Relaxed structures: Fm-3m Ag(111) on R-3 Y6WO12(10-11)

12 cells of Ag(111) on 2 of Y6WO12(10-11), with [01-1] along [10-1-2]; the film is strained by −2.6% and −3.4% in the plane and +2.6% along its normal. The learned potential PET-MAD placed the film on the substrate, for up to three pairs of terminations. DFT then relaxed up to 6 Å on each side of the interface, with the rest of the substrate held and the rest of the film rigid, and the same atoms of each slab alone.

The interface (Ag60O72W6Y36), relaxed in r2SCAN+rVV10:
174
Lattice="5.4516 6.3453 0 -7.3853 6.3453 0 0 0 43.2" pbc="T T F"
O -3.039 7.253 6.827
O 3.379 7.253 6.827
O 0.567 2.704 6.942
O -0.4 9.049 6.942
Y -4.775 8.245 7.212
Y 1.644 8.245 7.212
O -3.413 4.144 7.69
O 3.005 4.144 7.69
Y 0.797 4.567 7.86
Y -0.17 10.912 7.86
O -6.019 6.656 8.137
O 0.4 6.656 8.137
Y -0.657 1.414 8.284
Y -1.624 7.759 8.284
O -0.98 3.817 9.053
O -1.947 10.162 9.053
O -4.101 8.564 9.374
O 2.318 8.564 9.374
W -2.797 4.142 9.48
W -3.764 10.488 9.48
O -2.63 6.002 9.656
O 3.789 6.002 9.656
O -4.756 4.468 9.926
O 1.663 4.468 9.926
Y -5.184 6.79 10.359
Y 1.234 6.79 10.359
O 0.281 1.538 10.451
O -0.686 7.883 10.451
O -2.321 3.985 11.338
O -3.288 10.331 11.338
Y 0.053 3.515 11.39
Y -0.914 9.86 11.39
Y -1.908 6.523 11.867
Y 4.51 6.523 11.867
O -6.323 5.676 11.989
O 0.095 5.676 11.989
O -4.012 7.173 12.134
O 2.406 7.173 12.134
O -0.822 2.142 12.986
O -1.789 8.487 12.986
O 1.489 3.639 13.131
O 0.522 9.984 13.131
Y -2.926 2.792 13.252
Y -3.892 9.137 13.252
Y -4.873 5.776 13.723
Y 1.546 5.776 13.723
O -2.496 5.354 13.835
O 3.923 5.354 13.835
O -5.144 7.761 14.579
O 1.274 7.761 14.579
Y 0.318 2.59 14.788
Y -0.649 8.935 14.788
O -0.076 4.934 15.223
O -1.043 11.28 15.223
O -2.151 3.307 15.483
O -3.118 9.653 15.483
W -1.934 5.22 15.682
W 4.485 5.22 15.682
O -0.749 0.787 15.882
O -1.716 7.132 15.882
O -3.792 5.506 16.142
O 2.627 5.506 16.142
Y -4.185 7.85 16.576
Y 2.234 7.85 16.576
O 1.277 2.679 16.786
O 0.31 9.024 16.786
O -1.371 5.086 17.529
O -2.338 11.431 17.529
Y -5.413 4.664 17.641
Y 1.006 4.664 17.641
Y 0.025 1.303 18.112
Y -0.942 7.648 18.112
O -5.356 6.801 18.233
O 1.062 6.801 18.233
O -2.078 1.953 18.379
O -3.045 8.298 18.379
O 0.145 3.267 19.23
O -0.822 9.612 19.23
O -3.959 4.757 19.374
O 2.459 4.757 19.375
Y -1.96 3.905 19.507
Y -2.928 10.249 19.506
O -1.541 6.456 20.045
O 4.88 6.459 20.043
Y -3.915 6.908 19.976
Y 2.502 6.908 19.975
O -4.157 8.89 20.895
O 2.262 8.889 20.892
Y 1.297 3.689 21.013
Y 0.333 10.034 21.01
O -5.518 6.002 21.468
O 0.899 6 21.47
O -1.207 4.433 21.718
O -2.173 10.778 21.713
W -1.034 6.31 21.905
W 5.386 6.308 21.899
O 0.154 1.908 22.01
O -0.803 8.251 22.008
O -2.859 6.578 22.366
O 3.561 6.57 22.362
Y -2.234 2.674 22.965
Y -3.212 9.025 22.97
O -4.266 3.782 23.127
O 2.14 3.773 23.133
Y -4.604 5.836 23.683
Y 1.815 5.839 23.682
O -6.811 6.32 23.689
O -0.4 6.319 23.696
Y 0.926 2.222 24.157
Y -0.032 8.583 24.154
O -4.398 7.827 24.372
O 2.014 7.824 24.355
O -0.937 3.124 24.631
O -1.877 9.536 24.591
Ag -2.569 10.85 26.385
Ag -2.495 3.485 26.484
Ag -0.667 5.613 26.665
Ag 3.902 7.111 26.719
Ag -4.405 8.718 26.733
Ag 2.082 4.999 26.764
Ag -3.424 6.088 26.771
Ag -6.217 6.598 26.836
Ag 1.177 7.675 26.839
Ag -1.62 8.223 26.819
Ag 0.237 10.352 26.813
Ag 0.211 2.95 26.927
Ag 3.602 5.58 29.106
Ag 2.677 8.247 29.131
Ag -2.876 9.304 29.113
Ag -0.06 1.351 29.196
Ag 1.769 3.462 29.192
Ag -1.016 4.03 29.164
Ag -3.729 4.52 29.159
Ag 0.833 6.104 29.166
Ag -1.929 6.657 29.152
Ag -4.676 7.171 29.175
Ag -0.099 8.756 29.184
Ag -1.06 11.38 29.164
Ag 1.456 1.9 31.563
Ag -1.299 2.429 31.563
Ag 3.273 4.016 31.563
Ag 0.518 4.544 31.563
Ag -2.237 5.073 31.563
Ag -4.992 5.602 31.563
Ag 5.09 6.13 31.563
Ag 2.335 6.659 31.563
Ag -0.42 7.188 31.563
Ag -3.175 7.717 31.563
Ag 1.397 9.303 31.563
Ag -1.357 9.832 31.563
Ag 0.222 2.957 33.971
Ag -2.533 3.485 33.971
Ag 2.039 5.072 33.971
Ag -0.716 5.601 33.971
Ag -3.471 6.129 33.971
Ag -6.226 6.658 33.971
Ag 3.856 7.187 33.971
Ag 1.101 7.716 33.971
Ag -1.654 8.244 33.971
Ag -4.409 8.773 33.971
Ag 0.164 10.36 33.971
Ag -2.591 10.888 33.971
Ag -0.067 1.37 36.394
Ag 1.75 3.485 36.394
Ag -1.005 4.014 36.394
Ag -3.759 4.542 36.394
Ag 3.568 5.6 36.394
Ag 0.813 6.129 36.394
Ag -1.942 6.658 36.394
Ag -4.697 7.186 36.394
Ag 2.63 8.244 36.394
Ag -0.125 8.773 36.394
Ag -2.88 9.301 36.394
Ag -1.063 11.416 36.394

The strained slab of Fm-3m Ag(111) alone (Ag60), relaxed in r2SCAN+rVV10:
60
Lattice="5.4516 6.3453 0 -7.3853 6.3453 0 0 0 23.04" pbc="T T F"
Ag 0.236 2.928 6.719
Ag -2.519 3.457 6.718
Ag 2.053 5.043 6.719
Ag -0.702 5.572 6.719
Ag -3.457 6.101 6.719
Ag -6.211 6.63 6.72
Ag 3.87 7.158 6.718
Ag 1.115 7.687 6.719
Ag -1.64 8.216 6.719
Ag -4.394 8.745 6.719
Ag 0.177 10.331 6.72
Ag -2.577 10.86 6.719
Ag -0.057 1.344 9.121
Ag 1.76 3.459 9.121
Ag -0.995 3.988 9.12
Ag -3.749 4.516 9.12
Ag 3.578 5.574 9.12
Ag 0.823 6.103 9.121
Ag -1.932 6.631 9.121
Ag -4.687 7.16 9.121
Ag 2.64 8.218 9.12
Ag -0.115 8.746 9.122
Ag -2.87 9.275 9.12
Ag -1.053 11.39 9.121
Ag 1.463 1.878 11.523
Ag -1.292 2.406 11.523
Ag 3.28 3.993 11.523
Ag 0.525 4.521 11.523
Ag -2.23 5.05 11.523
Ag -4.985 5.579 11.523
Ag 5.098 6.108 11.523
Ag 2.343 6.636 11.523
Ag -0.412 7.165 11.523
Ag -3.167 7.694 11.523
Ag 1.405 9.28 11.523
Ag -1.35 9.809 11.523
Ag 0.229 2.934 13.931
Ag -2.526 3.462 13.931
Ag 2.046 5.049 13.931
Ag -0.708 5.578 13.931
Ag -3.463 6.106 13.931
Ag -6.218 6.635 13.931
Ag 3.864 7.164 13.931
Ag 1.109 7.693 13.931
Ag -1.646 8.222 13.931
Ag -4.401 8.75 13.931
Ag 0.171 10.337 13.931
Ag -2.584 10.865 13.931
Ag -0.059 1.347 16.354
Ag 1.758 3.462 16.354
Ag -0.997 3.991 16.354
Ag -3.752 4.519 16.354
Ag 3.575 5.577 16.354
Ag 0.82 6.106 16.354
Ag -1.935 6.635 16.354
Ag -4.69 7.163 16.354
Ag 2.637 8.221 16.354
Ag -0.118 8.75 16.354
Ag -2.873 9.278 16.354
Ag -1.055 11.393 16.354

The interface (Ag60O72W6Y36), relaxed in r2SCAN+rVV10:
174
Lattice="5.4516 6.3453 0 -7.3853 6.3453 0 0 0 43.2" pbc="T T F"
O -0.957 5.698 6.587
O -1.924 12.043 6.587
O -2.548 2.606 6.864
O -3.515 8.952 6.864
Y -2.742 6.558 6.965
Y 3.676 6.558 6.965
O -3.786 4.826 7.987
O 2.632 4.826 7.987
O -5.138 7.383 7.997
O 1.28 7.383 7.997
W -4.839 9.185 8.06
W 1.58 9.185 8.06
O 0.691 3.163 8.197
O -0.276 9.508 8.197
Y -6.251 5.489 8.408
Y 0.167 5.489 8.408
O -1.844 6.786 8.848
O 4.575 6.786 8.848
O -3.115 2.874 9.733
O -4.082 9.22 9.733
Y -0.77 2.377 9.835
Y -1.736 8.722 9.835
Y -2.921 5.376 10.235
Y 3.497 5.376 10.235
O -0.876 4.525 10.286
O -1.843 10.87 10.286
O -5.021 6.01 10.502
O 1.397 6.01 10.502
O -2.716 7.333 11.379
O 3.702 7.333 11.379
O 0.583 2.51 11.531
O -0.384 8.855 11.531
Y -4.832 7.923 11.645
Y 1.586 7.923 11.645
Y 0.579 4.65 12.108
Y -0.388 10.995 12.108
O -3.463 4.229 12.22
O 2.956 4.229 12.22
O -6.111 6.636 12.964
O 0.308 6.636 12.964
Y -0.649 1.464 13.173
Y -1.616 7.81 13.173
O -1.043 3.809 13.607
O -2.009 10.154 13.607
O -4.085 8.527 13.868
O 2.334 8.527 13.868
W -2.9 4.095 14.067
W 3.518 4.095 14.067
O -2.683 6.007 14.267
O 3.736 6.007 14.267
O -4.758 4.38 14.527
O 1.66 4.38 14.527
Y -5.152 6.725 14.962
Y 1.267 6.725 14.962
O 0.31 1.553 15.171
O -0.657 7.899 15.171
O -2.338 3.96 15.914
O -3.305 10.306 15.914
Y 0.039 3.539 16.026
Y -0.928 9.884 16.026
Y -1.908 6.523 16.497
Y 4.51 6.523 16.497
O -6.323 5.676 16.618
O 0.095 5.676 16.618
O -4.012 7.173 16.764
O 2.406 7.173 16.764
O -0.822 2.142 17.615
O -1.789 8.487 17.615
O 1.489 3.639 17.761
O 0.522 9.984 17.761
Y -2.926 2.792 17.882
Y -3.892 9.137 17.882
Y -4.873 5.776 18.353
Y 1.546 5.776 18.353
O -2.496 5.354 18.465
O 3.923 5.354 18.465
O -5.144 7.761 19.209
O 1.274 7.761 19.209
Y 0.307 2.585 19.428
Y -0.659 8.943 19.432
O -0.084 4.934 19.805
O -1.066 11.294 19.757
O -2.149 3.303 20.102
O -3.12 9.65 20.109
W -1.924 5.23 20.293
W -2.877 11.574 20.293
O -0.771 0.786 20.577
O -1.736 7.13 20.553
O -3.771 5.487 20.798
O 2.649 5.501 20.782
Y -4.19 7.864 21.2
Y 2.241 7.869 21.196
O 1.267 2.652 21.422
O 0.301 9.01 21.43
O -1.295 5.04 22.122
O -2.22 11.363 22.11
Y 1.06 4.618 22.294
Y -5.312 4.591 22.398
O -5.353 6.776 22.843
O 1.062 6.779 22.826
Y -0.953 7.657 22.843
Y 0.028 1.337 22.866
O -2.149 2.067 23.097
O -3.116 8.41 23.078
O 0.201 3.27 23.946
O 2.546 4.743 23.917
O -3.881 4.766 24.024
O -0.771 9.552 23.987
Y -2.772 10.478 24.05
Y -1.819 4.143 24.075
Y 2.553 6.831 24.423
Y -3.864 6.862 24.444
O -1.708 6.388 24.593
O 4.718 6.376 24.601
Ag 1.628 3.444 25.82
Ag -0.188 8.838 26.119
Ag -0.242 1.32 26.618
Ag -3.855 4.578 26.89
Ag -1.936 6.665 26.912
Ag 0.752 6.134 27.021
Ag -3.038 9.248 26.995
Ag -1.164 11.378 27.005
Ag -1.016 3.961 27.094
Ag 3.425 5.475 27.09
Ag -4.932 7.31 27.146
Ag 2.461 8.306 27.066
Ag 0.221 2.856 29.287
Ag -3.505 6.095 29.325
Ag 3.814 7.15 29.344
Ag -1.676 8.198 29.291
Ag 0.132 10.293 29.298
Ag -2.57 3.456 29.426
Ag 1.965 5.007 29.398
Ag -0.759 5.554 29.408
Ag -6.293 6.585 29.424
Ag 1.037 7.677 29.403
Ag -2.632 10.829 29.416
Ag -4.441 8.742 29.457
Ag 1.434 1.824 31.785
Ag -1.321 2.353 31.785
Ag 3.251 3.939 31.785
Ag 0.496 4.468 31.785
Ag -2.259 4.997 31.785
Ag -5.014 5.526 31.785
Ag 5.068 6.054 31.785
Ag 2.313 6.583 31.785
Ag -0.442 7.112 31.785
Ag -3.197 7.641 31.785
Ag 1.376 9.227 31.785
Ag -1.379 9.756 31.785
Ag -0.091 1.292 34.194
Ag 1.726 3.407 34.194
Ag -1.029 3.936 34.194
Ag -3.784 4.465 34.194
Ag 3.543 5.523 34.194
Ag 0.788 6.051 34.194
Ag -1.967 6.58 34.194
Ag -4.721 7.109 34.194
Ag 2.606 8.166 34.194
Ag -0.149 8.695 34.194
Ag -2.904 9.224 34.194
Ag -1.087 11.339 34.194
Ag 0.201 2.883 36.617
Ag -2.554 3.412 36.617
Ag 2.018 4.998 36.617
Ag -0.737 5.527 36.617
Ag -3.492 6.056 36.617
Ag -6.247 6.584 36.617
Ag 3.835 7.113 36.617
Ag 1.08 7.642 36.617
Ag -1.675 8.171 36.617
Ag -4.43 8.7 36.617
Ag 0.143 10.286 36.617
Ag -2.612 10.815 36.617

The interface (Ag60O72W6Y36), relaxed in r2SCAN+rVV10:
174
Lattice="5.4516 6.3453 0 -7.3853 6.3453 0 0 0 43.2" pbc="T T F"
O -3.104 2.957 6.738
O -4.07 9.302 6.738
Y -1.005 2.535 6.863
Y -1.972 8.88 6.863
O -0.96 4.581 7.315
O -1.926 10.927 7.315
Y -3.055 5.119 7.363
Y 3.364 5.119 7.363
O -4.982 6.046 7.449
O 1.437 6.046 7.449
O -2.642 7.29 8.191
O 3.776 7.29 8.191
O 0.517 2.553 8.438
Y -4.852 7.969 8.444
Y 1.567 7.969 8.444
O -0.449 8.898 8.438
Y 0.474 4.734 8.97
Y -0.493 11.079 8.97
O -3.574 4.269 9.258
O 2.845 4.269 9.258
O -6.118 6.669 9.927
O 0.3 6.669 9.927
Y -0.646 1.453 10.131
Y -1.613 7.798 10.131
O -1.067 3.812 10.556
O -2.034 10.157 10.556
O -4.063 8.526 10.798
O 2.356 8.526 10.798
W -2.922 4.072 11.069
W 3.497 4.072 11.069
O -2.678 6.007 11.236
O 3.741 6.007 11.236
O -4.735 4.374 11.591
O 1.683 4.374 11.591
Y -5.152 6.725 11.931
Y 1.267 6.725 11.931
O 0.31 1.553 12.14
O -0.657 7.899 12.14
O -2.338 3.96 12.883
O -3.305 10.306 12.883
Y 0.039 3.539 12.995
Y -0.928 9.884 12.995
Y -1.908 6.523 13.466
Y 4.51 6.523 13.466
O -6.323 5.676 13.588
O 0.095 5.676 13.588
O -4.012 7.173 13.733
O 2.406 7.173 13.733
O -0.822 2.142 14.585
O -1.789 8.487 14.585
O 1.489 3.639 14.73
O 0.522 9.984 14.73
Y -2.926 2.792 14.851
Y -3.892 9.137 14.851
Y -4.873 5.776 15.322
Y 1.546 5.776 15.322
O -2.496 5.354 15.434
O 3.923 5.354 15.434
O -5.144 7.761 16.178
O 1.274 7.761 16.178
Y 0.318 2.59 16.387
Y -0.649 8.935 16.387
O -0.076 4.934 16.821
O -1.043 11.28 16.821
O -2.151 3.307 17.082
O -3.118 9.653 17.082
W -1.934 5.22 17.281
W 4.485 5.22 17.281
O -0.749 0.787 17.481
O -1.716 7.132 17.481
O -3.792 5.506 17.741
O 2.627 5.506 17.741
Y -4.185 7.85 18.175
Y 2.234 7.85 18.175
O 1.277 2.679 18.385
O 0.31 9.024 18.385
O -1.371 5.086 19.128
O -2.338 11.431 19.128
Y -5.413 4.664 19.24
Y 1.006 4.664 19.24
Y 0.021 1.367 19.683
Y -0.944 7.718 19.674
O -5.391 6.804 19.804
O 1.029 6.805 19.803
O -2.1 1.956 19.979
O -3.067 8.3 19.979
O 0.167 3.271 20.896
O -0.8 9.62 20.887
O -3.98 4.781 21.018
O 2.434 4.774 21.016
Y -1.973 3.898 21.068
Y -2.938 10.251 21.071
O -1.589 6.407 21.477
O 4.8 6.398 21.492
Y -4.019 6.907 21.57
Y 2.398 6.899 21.572
O -4.165 8.919 22.438
O 2.247 8.911 22.438
Y 1.309 3.765 22.87
Y 0.335 10.132 22.864
O -5.669 6.094 22.974
O 0.764 6.072 22.98
W -1.082 6.406 23.216
W 5.321 6.408 23.238
O -1.192 4.454 23.33
O -2.16 10.784 23.32
O 0.143 1.859 23.543
O -0.781 8.191 23.577
O -2.844 6.674 23.775
O 3.563 6.663 23.812
Y -2.148 2.646 24.299
Y -3.103 8.962 24.3
O 2.398 3.527 24.838
O -3.958 3.734 24.766
Ag -4.483 5.449 26.329
Ag 1.021 4.413 26.57
Ag -1.785 12.332 26.629
Ag 0.063 7.034 26.713
Ag -5.41 8.073 26.671
Ag -1.706 4.909 26.803
Ag 2.84 6.556 26.782
Ag -0.907 9.685 26.826
Ag -2.674 7.515 26.948
Ag 1.844 9.165 26.93
Ag -0.756 2.274 26.954
Ag -3.616 10.268 26.95
Ag -5.701 6.52 29.028
Ag -0.201 5.451 29.14
Ag 0.761 2.827 29.207
Ag -2.033 3.348 29.245
Ag 2.517 4.954 29.211
Ag -2.985 5.958 29.215
Ag 4.371 7.03 29.226
Ag 1.598 7.581 29.201
Ag -1.133 8.105 29.231
Ag -3.914 8.631 29.238
Ag 0.647 10.249 29.213
Ag -2.088 10.767 29.226
Ag 0.417 1.245 31.604
Ag 2.234 3.36 31.604
Ag -0.52 3.889 31.604
Ag -3.275 4.417 31.604
Ag 4.052 5.475 31.604
Ag 1.297 6.004 31.604
Ag -1.458 6.532 31.604
Ag -4.213 7.061 31.604
Ag 3.114 8.119 31.604
Ag 0.359 8.648 31.604
Ag -2.396 9.176 31.604
Ag -0.579 11.291 31.604
Ag -0.817 2.301 34.013
Ag 1.001 4.416 34.013
Ag -1.754 4.945 34.013
Ag -4.509 5.474 34.013
Ag 2.818 6.531 34.013
Ag 0.063 7.06 34.013
Ag -2.692 7.589 34.013
Ag -5.447 8.117 34.013
Ag 1.88 9.175 34.013
Ag -0.875 9.704 34.013
Ag -3.63 10.232 34.013
Ag -1.813 12.348 34.013
Ag 0.712 2.829 36.436
Ag -2.043 3.358 36.436
Ag 2.529 4.944 36.436
Ag -0.226 5.473 36.436
Ag -2.981 6.002 36.436
Ag -5.736 6.531 36.436
Ag 4.346 7.059 36.436
Ag 1.592 7.588 36.436
Ag -1.163 8.117 36.436
Ag -3.918 8.646 36.436
Ag 0.654 10.232 36.436
Ag -2.101 10.761 36.436
